Relaxed structures: Pnma SrZnO2(001) on Fm-3m CaS(100)

5 cells of SrZnO2(001) on 6 of CaS(100), with [1-20] along [01-3]; the film is strained by +2.1% and −1.6% in the plane and −0.1% along its normal. The learned potential PET-MAD placed the film on the substrate, for up to three pairs of terminations. DFT then relaxed up to 6 Å on each side of the interface, with the rest of the substrate held and the rest of the film rigid, and the same atoms of each slab alone.

The interface (42 Ca, 80 O, 42 S, 40 Sr and 40 Zn atoms), relaxed in r2SCAN+rVV10:
244
Lattice="4.0193 8.0386 0 -8.0386 8.0386 0 0 0 53.76" pbc="T T F"
S -2.006 2.008 6.631
S -6.026 6.027 6.631
S -2.006 6.027 6.631
S 2.013 6.027 6.631
S -6.026 10.046 6.631
S -2.006 10.046 6.631
Ca -4.016 4.017 6.713
Ca 0.003 4.017 6.713
Ca -8.035 8.036 6.713
Ca -4.016 8.036 6.713
Ca 0.003 8.036 6.713
Ca -4.016 12.055 6.713
S 0 -0.001 9.506
Ca -2.007 2.009 9.472
S -4.019 4.019 9.506
S 0 4.019 9.506
Ca -6.027 6.028 9.472
Ca -2.007 6.028 9.472
Ca 2.012 6.028 9.472
S -4.019 8.038 9.506
S 0 8.038 9.506
Ca -6.027 10.047 9.472
Ca -2.007 10.047 9.472
S -4.019 12.057 9.506
Ca 0 0 12.329
S -2.01 2.01 12.329
Ca -4.019 4.019 12.329
Ca 0 4.019 12.329
S -6.029 6.029 12.329
S -2.01 6.029 12.329
S 2.01 6.029 12.329
Ca -4.019 8.039 12.329
Ca 0 8.039 12.329
S -6.029 10.048 12.329
S -2.01 10.048 12.329
Ca -4.019 12.058 12.329
S 0 0 15.171
Ca -2.01 2.01 15.171
S -4.019 4.019 15.171
S 0 4.019 15.171
Ca -6.029 6.029 15.171
Ca -2.01 6.029 15.171
Ca 2.01 6.029 15.171
S -4.019 8.039 15.171
S 0 8.039 15.171
Ca -6.029 10.048 15.171
Ca -2.01 10.048 15.171
S -4.019 12.058 15.171
Ca 0 0 18.013
S -2.01 2.01 18.013
Ca -4.019 4.019 18.013
Ca 0 4.019 18.013
S -6.029 6.029 18.013
S -2.01 6.029 18.013
S 2.01 6.029 18.013
Ca -4.019 8.039 18.013
Ca 0 8.039 18.013
S -6.029 10.048 18.013
S -2.01 10.048 18.013
Ca -4.019 12.058 18.013
S -4.019 4.021 20.7
Ca -2.016 6.028 20.789
S -0.004 7.997 20.848
S -4.012 8.094 20.848
Ca -2.004 10.061 20.8
S -0.003 0.004 20.923
S -0.023 3.975 20.874
Ca 1.997 6.006 20.929
Ca -6.01 6.102 20.876
Ca 1.992 9.986 20.873
Ca -6.016 10.08 20.929
S -3.996 12.113 20.883
Ca -4.011 4.031 23.312
S -2.189 5.91 23.523
S -1.817 10.187 23.559
Ca -0.141 3.919 23.74
Ca -0.208 7.805 23.694
Ca -3.829 8.293 23.708
Ca 0 0.011 23.815
Ca -3.878 12.18 23.757
S 1.95 5.976 23.918
S -5.799 6.191 23.877
S 1.773 9.898 23.923
S -5.979 10.128 23.891
O -0.787 6.944 25.843
O -3.329 9.18 25.832
O -0.31 3.568 25.91
O -3.673 12.575 25.925
O -8.01 8.074 26.027
Zn -0.47 1.805 26.615
Zn -1.133 5.156 26.603
Zn -3.036 10.927 26.632
Sr -4.61 5.621 26.737
Zn -2.091 8.021 26.695
Sr 0.327 10.422 26.721
Zn -3.696 14.33 26.653
Sr 1.962 4.036 26.78
Sr 1.365 7.302 26.789
Sr -5.522 8.792 26.809
O -2.707 4.461 27.739
O 2.1 9.36 27.934
O -1.48 11.611 27.927
O -3.514 7.465 28.015
O 2.939 6.012 28.076
O -6.299 6.728 28.09
O -0.717 8.603 28.135
O -4.363 10.767 28.115
O 0.9 2.025 28.174
O 0.14 5.316 28.197
Sr -0.938 3.256 29.323
Sr 3.886 8.032 29.348
Zn -0.079 12.059 29.304
Sr -3.367 12.788 29.348
Sr -1.725 6.432 29.383
Zn -4.909 7.184 29.418
Zn 0.714 8.904 29.404
Sr -2.612 9.588 29.398
Zn 1.536 5.654 29.463
Zn -5.756 10.445 29.476
O -4.182 5.646 30.395
O 1.467 7.391 30.411
O -5.021 8.869 30.439
O 0.681 10.609 30.374
O -5.795 12.151 30.473
O -0.253 1.664 31.311
O -1.057 4.88 31.311
O -1.861 8.095 31.311
O -2.664 11.31 31.311
O -3.468 14.526 31.311
Zn -0.328 3.355 32.332
Sr -3.475 4.184 32.344
Sr 2.152 5.792 32.344
Zn -1.132 6.57 32.332
Sr -4.278 7.4 32.344
Zn -7.563 8.178 32.332
Sr 1.349 9.008 32.344
Zn -1.936 9.786 32.332
Sr -5.082 10.615 32.344
Zn -2.74 13.001 32.332
O 1.093 3.759 33.602
O -5.338 5.367 33.602
O 0.289 6.975 33.602
O -6.142 8.582 33.602
O -0.515 10.19 33.602
O -1.72 2.958 33.77
O -2.524 6.174 33.77
O 3.103 7.781 33.77
O -3.328 9.389 33.77
O -4.132 12.604 33.77
Sr 0.142 1.773 35.026
Sr -0.662 4.988 35.026
Zn -3.946 5.766 35.038
Zn 1.681 7.374 35.038
Sr -1.465 8.204 35.026
Zn -4.75 8.981 35.038
Zn 0.877 10.589 35.038
Sr -2.269 11.419 35.026
Zn -5.553 12.197 35.038
Sr -3.073 14.635 35.026
O -3.872 4.074 36.059
O 1.756 5.682 36.059
O -4.675 7.289 36.059
O 0.952 8.897 36.059
O -5.479 10.505 36.059
O -0.553 3.286 36.965
O -1.357 6.501 36.965
O -7.788 8.109 36.965
O -2.161 9.716 36.965
O -2.965 12.932 36.965
Zn -0.473 1.594 37.987
Sr 1.868 3.982 37.999
Zn -1.277 4.809 37.987
Sr -4.563 5.59 37.999
Sr 1.064 7.198 37.999
Zn -2.081 8.024 37.987
Sr -5.367 8.806 37.999
Sr 0.26 10.413 37.999
Zn -2.885 11.24 37.987
Zn -3.689 14.455 37.987
O -2.7 4.403 39.254
O 2.927 6.011 39.254
O -3.504 7.619 39.254
O 2.123 9.226 39.254
O -4.308 10.834 39.254
O 0.918 1.988 39.426
O 0.114 5.203 39.426
O -6.316 6.811 39.426
O -0.689 8.419 39.426
O -1.493 11.634 39.426
Sr -0.946 3.177 40.681
Zn 1.536 5.615 40.692
Sr -1.75 6.392 40.681
Zn -4.895 7.222 40.692
Sr 3.877 8 40.681
Zn 0.732 8.83 40.692
Sr -2.553 9.608 40.681
Zn -5.699 10.438 40.692
Zn -0.072 12.046 40.692
Sr -3.357 12.823 40.681
O -4.171 5.699 41.715
O 1.456 7.306 41.715
O -4.975 8.914 41.715
O 0.652 10.522 41.715
O -5.778 12.129 41.715
O -0.266 1.642 42.598
O -1.069 4.857 42.598
O -1.873 8.072 42.598
O -2.677 11.288 42.598
O -3.481 14.503 42.598
Zn -0.261 3.349 43.574
Zn -1.065 6.564 43.574
Zn -7.496 8.172 43.574
Zn -1.869 9.78 43.574
Zn -2.673 12.995 43.574
Sr -3.377 4.19 43.696
Sr 2.25 5.798 43.696
Sr -4.181 7.405 43.696
Sr 1.446 9.013 43.696
Sr -4.985 10.621 43.696
O 1.164 3.775 44.794
O -5.267 5.382 44.794
O 0.36 6.99 44.794
O -6.071 8.598 44.794
O -0.444 10.205 44.794
O -1.559 2.998 45.147
O -2.363 6.213 45.147
O 3.264 7.821 45.147
O -3.167 9.429 45.147
O -3.97 12.644 45.147
Sr 0.375 1.818 46.172
Sr -0.429 5.034 46.172
Sr -1.233 8.249 46.172
Sr -2.037 11.465 46.172
Sr -2.84 14.68 46.172
Zn -3.799 5.788 46.444
Zn 1.828 7.396 46.444
Zn -4.603 9.004 46.444
Zn 1.024 10.611 46.444
Zn -5.406 12.219 46.444
O -3.894 4.058 47.127
O 1.733 5.666 47.127
O -4.698 7.274 47.127
O 0.929 8.881 47.127
O -5.502 10.489 47.127

The strained slab of Pnma SrZnO2(001) alone (80 O, 40 Sr and 40 Zn atoms), relaxed in r2SCAN+rVV10:
160
Lattice="4.0193 8.0386 0 -8.0386 8.0386 0 0 0 34.56" pbc="T T F"
O -0.48 3.329 6.66
O -1.284 6.544 6.66
O -7.715 8.153 6.661
O -2.089 9.76 6.66
O -2.894 12.975 6.661
Zn -0.585 1.598 7.351
Zn -1.39 4.812 7.35
Zn -2.194 8.028 7.35
Zn -2.998 11.243 7.35
Zn -3.802 14.46 7.35
Sr 1.666 3.949 7.622
Sr -4.767 5.556 7.621
Sr 0.861 7.164 7.621
Sr -5.569 8.772 7.621
Sr 0.057 10.379 7.621
O -2.837 4.374 8.638
O 2.791 5.982 8.639
O -3.64 7.589 8.638
O 1.987 9.197 8.638
O -4.444 10.805 8.639
O 0.87 1.995 9
O 0.066 5.21 9
O -6.365 6.818 9
O -0.737 8.426 9
O -1.541 11.641 9
Sr -1.02 3.188 10.107
Sr -1.825 6.402 10.106
Sr 3.802 8.01 10.106
Sr -2.628 9.618 10.107
Sr -3.432 12.833 10.106
Zn 1.489 5.631 10.225
Zn -4.941 7.239 10.225
Zn 0.686 8.847 10.225
Zn -5.745 10.454 10.225
Zn -0.118 12.062 10.224
O -4.119 5.735 11.192
O 1.508 7.343 11.192
O -4.923 8.95 11.192
O 0.704 10.558 11.192
O -5.727 12.166 11.192
O -0.226 1.675 12.08
O -1.03 4.891 12.08
O -1.834 8.106 12.08
O -2.638 11.322 12.08
O -3.442 14.537 12.08
Zn -0.301 3.366 13.102
Sr -3.448 4.196 13.114
Sr 2.179 5.804 13.114
Zn -1.105 6.582 13.102
Sr -4.252 7.411 13.114
Zn -7.536 8.189 13.102
Sr 1.375 9.019 13.114
Zn -1.909 9.797 13.102
Sr -5.056 10.627 13.114
Zn -2.713 13.012 13.102
O 1.12 3.771 14.371
O -5.311 5.378 14.371
O 0.316 6.986 14.371
O -6.115 8.594 14.371
O -0.488 10.202 14.371
O -1.694 2.97 14.539
O -2.498 6.185 14.539
O 3.129 7.793 14.539
O -3.301 9.4 14.539
O -4.105 12.616 14.539
Sr 0.169 1.784 15.796
Sr -0.635 5 15.796
Zn -3.919 5.777 15.808
Zn 1.708 7.385 15.808
Sr -1.439 8.215 15.796
Zn -4.723 8.993 15.808
Zn 0.904 10.601 15.808
Sr -2.243 11.431 15.796
Zn -5.527 12.208 15.808
Sr -3.046 14.646 15.796
O -3.845 4.085 16.829
O 1.782 5.693 16.829
O -4.649 7.301 16.829
O 0.978 8.909 16.829
O -5.452 10.516 16.829
O -0.526 3.297 17.734
O -1.33 6.512 17.734
O -7.761 8.12 17.734
O -2.134 9.728 17.734
O -2.938 12.943 17.734
Zn -0.446 1.605 18.756
Sr 1.895 3.994 18.769
Zn -1.25 4.821 18.756
Sr -4.536 5.601 18.769
Sr 1.091 7.209 18.769
Zn -2.054 8.036 18.756
Sr -5.34 8.817 18.769
Sr 0.287 10.425 18.769
Zn -2.858 11.251 18.756
Zn -3.662 14.467 18.756
O -2.673 4.415 20.023
O 2.954 6.022 20.023
O -3.477 7.63 20.023
O 2.15 9.238 20.023
O -4.281 10.845 20.023
O 0.945 1.999 20.196
O 0.141 5.215 20.196
O -6.29 6.823 20.196
O -0.663 8.43 20.196
O -1.467 11.646 20.196
Sr -0.919 3.188 21.451
Zn 1.563 5.626 21.462
Sr -1.723 6.404 21.451
Zn -4.868 7.234 21.462
Sr 3.904 8.011 21.451
Zn 0.759 8.841 21.462
Sr -2.527 9.619 21.451
Zn -5.672 10.449 21.462
Zn -0.045 12.057 21.462
Sr -3.33 12.834 21.451
O -4.144 5.71 22.485
O 1.483 7.318 22.485
O -4.948 8.925 22.485
O 0.679 10.533 22.485
O -5.752 12.141 22.485
O -0.239 1.653 23.368
O -1.043 4.868 23.368
O -1.847 8.084 23.368
O -2.65 11.299 23.368
O -3.454 14.515 23.368
Zn -0.235 3.36 24.343
Zn -1.038 6.576 24.343
Zn -7.469 8.184 24.343
Zn -1.842 9.791 24.343
Zn -2.646 13.007 24.343
Sr -3.35 4.201 24.466
Sr 2.277 5.809 24.466
Sr -4.154 7.417 24.466
Sr 1.473 9.024 24.466
Sr -4.958 10.632 24.466
O 1.191 3.786 25.564
O -5.24 5.394 25.564
O 0.387 7.001 25.564
O -6.044 8.609 25.564
O -0.417 10.217 25.564
O -1.532 3.009 25.917
O -2.336 6.225 25.917
O 3.291 7.832 25.917
O -3.14 9.44 25.917
O -3.944 12.656 25.917
Sr 0.402 1.83 26.942
Sr -0.402 5.045 26.942
Sr -1.206 8.261 26.942
Sr -2.01 11.476 26.942
Sr -2.814 14.692 26.942
Zn -3.772 5.8 27.213
Zn 1.855 7.407 27.213
Zn -4.576 9.015 27.213
Zn 1.051 10.623 27.213
Zn -5.38 12.23 27.213
O -3.868 4.069 27.897
O 1.759 5.677 27.897
O -4.671 7.285 27.897
O 0.955 8.893 27.897
O -5.475 10.5 27.897
